Relaxed surfaces of FeVO4 (P-1)

Miller indices refer to the conventional cell with roughly a = 4.5 Å, b = 5.5 Å, c = 4.8 Å, alpha = 89.2°, beta = 90.7°, gamma = 88.1°. A slab's termination, or an adsorbate's site, needn't be the most stable one. Unless it was free, the lattice is the bulk crystal's, which may come from another functional.

A (11-1) slab (16 Fe, 64 O and 16 V atoms), relaxed in r2SCAN+U:
96
Lattice="7.4004 0 0 -0.7464 11.2956 0 0 0 25.4405" pbc="T T F"
O 3.521 2.589 7.362
O 6.848 8.237 7.362
O 2.334 0.376 7.511
O 5.661 6.023 7.511
O 6.083 3.229 7.647
O 2.009 8.877 7.646
O 5.095 0.613 8.231
O 1.357 3.658 8.175
Fe 7.072 4.807 8.207
O 1.022 6.261 8.231
O 4.683 9.306 8.175
Fe 2.998 10.455 8.207
V 1.825 1.765 8.356
V 4.804 2.467 8.404
V 5.152 7.413 8.356
V 0.731 8.115 8.404
Fe 2.555 5.08 8.778
Fe 5.882 10.727 8.777
O 0.29 1.16 8.971
O 3.617 6.808 8.971
O 4.136 4.088 9.344
O 0.063 9.736 9.344
O 2.84 1.745 9.698
O 6.167 7.393 9.698
O 6.753 4.735 10.121
O 2.68 10.383 10.121
O 5.505 2.401 10.327
O 1.432 8.049 10.327
O 1.908 5.269 10.639
O 5.235 10.917 10.639
Fe 6.927 1.367 11.082
V 4.853 4.017 11.103
Fe 2.854 7.015 11.082
V 0.78 9.665 11.103
O 0.854 2.824 11.249
O 4.181 8.472 11.249
O 1.204 0.139 11.315
O 4.531 5.787 11.315
V 0.52 4.548 11.437
V 3.847 10.196 11.437
Fe 2.514 1.565 11.595
Fe 5.841 7.213 11.595
O 3.509 3.335 11.934
O -0.565 8.983 11.934
O 4.03 0.595 12.229
O -0.043 6.243 12.229
O 6.109 3.923 12.407
O 2.035 9.571 12.407
O 6.627 1.24 13.033
O 2.554 6.888 13.033
O 1.305 4.568 13.211
O 4.632 10.216 13.211
O 1.827 1.829 13.506
O 5.154 7.477 13.506
Fe 2.822 3.599 13.845
Fe 6.149 9.247 13.845
V 4.816 0.615 14.004
V 0.742 6.263 14.004
O 4.132 5.024 14.125
O 0.058 10.672 14.125
O 4.482 2.339 14.191
O 0.408 7.987 14.191
V 0.482 1.146 14.338
V 3.809 6.794 14.338
Fe 5.809 3.796 14.358
Fe 1.736 9.444 14.358
O 6.754 5.542 14.802
O 2.681 11.19 14.801
O -0.17 2.762 15.114
O 3.157 8.41 15.114
O 5.983 0.429 15.319
O 1.91 6.077 15.319
O 2.495 3.419 15.743
O 5.822 9.067 15.743
O 1.199 1.075 16.097
O 4.526 6.723 16.097
O 5.046 4.004 16.469
O 0.972 9.651 16.469
Fe 2.781 0.084 16.663
Fe 6.108 5.732 16.663
V 0.531 2.697 17.037
V 3.859 8.344 17.037
V 3.511 3.398 17.085
V -0.562 9.046 17.085
Fe 5.664 0.356 17.233
O 0.24 4.55 17.209
Fe 1.591 6.004 17.233
O 3.567 10.198 17.209
O 3.979 1.505 17.266
O -0.094 7.153 17.266
O 6.653 1.935 17.794
O 2.58 7.583 17.794
O 3.002 4.788 17.93
O 6.328 10.436 17.929
O 1.815 2.574 18.079
O 5.142 8.222 18.079

A (010) slab (8 Fe, 32 O and 8 V atoms), relaxed in r2SCAN+U:
48
Lattice="4.8194 0 0 0.1355 9.0306 0 0 0 24.2287" pbc="T T F"
O 2.784 0.951 7.27
O 4.622 3.303 7.271
O 2.852 5.467 7.271
O 4.689 7.818 7.271
Fe 1.293 2.128 7.834
Fe 1.36 6.643 7.834
V 3.737 4.385 8.265
V 3.804 8.901 8.264
O 0.323 0.876 8.774
O 2.265 3.377 8.775
O 0.391 5.392 8.775
O 2.332 7.892 8.774
O 2.755 0.87 9.965
O 4.654 3.382 9.967
O 2.823 5.386 9.966
O 4.722 7.897 9.966
V 1.328 4.383 10.388
V 1.396 8.899 10.388
Fe 3.705 2.126 11.084
Fe 3.773 6.641 11.084
O 0.536 1.031 11.449
O 0.604 5.547 11.449
O 2.123 7.737 11.45
O 2.055 3.222 11.45
O 2.946 1.032 12.779
O 4.465 3.222 12.78
O 3.014 5.547 12.779
O 4.533 7.738 12.779
Fe 1.296 2.128 13.144
Fe 1.364 6.643 13.144
V 3.74 4.386 13.841
V 3.808 8.901 13.84
O 0.347 0.872 14.262
O 2.246 3.383 14.264
O 0.414 5.387 14.263
O 2.313 7.899 14.263
O 2.736 0.877 15.454
O 4.678 3.377 15.454
O 2.804 5.392 15.454
O 4.745 7.893 15.453
V 1.332 4.384 15.965
V 1.4 8.899 15.964
Fe 3.708 2.126 16.395
Fe 3.776 6.642 16.394
O 0.379 0.951 16.958
O 2.217 3.302 16.959
O 0.447 5.467 16.958
O 2.285 7.818 16.958

A (111) slab (16 Fe, 64 O and 16 V atoms), relaxed in r2SCAN+U:
96
Lattice="7.2509 0 0 -0.5817 11.5157 0 0 0 26.294" pbc="T T F"
O 6.653 1.172 7.103
O 2.736 6.93 7.103
O 3.77 2.63 7.933
O -0.147 8.387 7.932
O 0.215 5.728 8.009
O 3.55 11.486 8.009
O 1.63 0.008 8.416
O 4.964 5.766 8.415
V 7.189 1.096 8.576
V 3.091 1.188 8.618
O 1.298 2.395 8.594
V 3.272 6.855 8.576
V 6.425 6.946 8.618
O 4.633 8.153 8.593
Fe 1.085 4.242 8.804
Fe 4.42 10 8.804
Fe 4.444 4.021 8.986
Fe 0.528 9.778 8.986
O 2.738 5.049 9.172
O 6.073 10.806 9.172
O 6.008 1.998 9.531
O 2.091 7.757 9.531
O -0.161 4.354 10.238
O 3.174 10.112 10.238
O 3.392 1.334 10.295
O 6.726 7.092 10.295
O 4.415 3.77 10.868
O 0.499 9.528 10.868
O 0.722 0.61 11.136
O 4.056 6.368 11.136
Fe 5.299 1.965 11.304
Fe 1.382 7.723 11.304
O 1.949 3.446 11.593
O 5.284 9.203 11.593
O 5.52 0.052 11.732
V 3.255 4.95 11.694
O 1.604 5.81 11.732
V 6.59 10.708 11.694
Fe 2.21 1.563 11.94
V 0.239 4.339 11.869
Fe 5.544 7.321 11.94
V 3.574 10.097 11.869
O 6.728 2.811 12.342
O 2.812 8.569 12.342
O 6.294 5.462 12.556
O 2.378 11.22 12.556
O 4.017 2.077 12.949
O 0.101 7.835 12.949
O 3.647 4.88 13.345
O -0.269 10.638 13.345
O 1.37 1.495 13.738
O 4.705 7.253 13.738
O 0.936 4.146 13.952
O 4.271 9.904 13.952
V 0.174 2.618 14.425
Fe 5.455 5.394 14.354
V 3.509 8.376 14.425
Fe 1.539 11.152 14.354
O 6.061 1.147 14.562
V 4.409 2.007 14.6
O 2.145 6.905 14.562
V 0.493 7.765 14.6
O 5.715 3.512 14.701
O 1.799 9.27 14.701
Fe 2.366 4.993 14.99
Fe 5.7 10.751 14.99
O 3.608 0.589 15.158
O -0.308 6.347 15.158
O 3.25 3.187 15.426
O 6.584 8.945 15.426
O 4.273 5.623 15.999
O 0.356 11.381 15.999
O 0.575 2.603 16.056
O 3.909 8.361 16.056
O 1.657 4.958 16.763
O 4.991 10.717 16.763
O 4.926 1.909 17.122
O 1.01 7.666 17.122
Fe 3.22 2.937 17.308
Fe 6.556 8.694 17.308
Fe 6.579 2.715 17.49
Fe 2.663 8.473 17.49
V 1.239 0.011 17.676
V 4.392 0.103 17.718
O 6.366 4.562 17.701
V 4.574 5.769 17.676
V 0.476 5.86 17.718
O 2.45 10.32 17.7
O 2.7 1.192 17.878
O 6.035 6.949 17.879
O 0.198 1.229 18.285
O 3.533 6.987 18.285
O 3.895 4.328 18.362
O -0.022 10.085 18.361
O 4.928 0.028 19.191
O 1.012 5.785 19.191
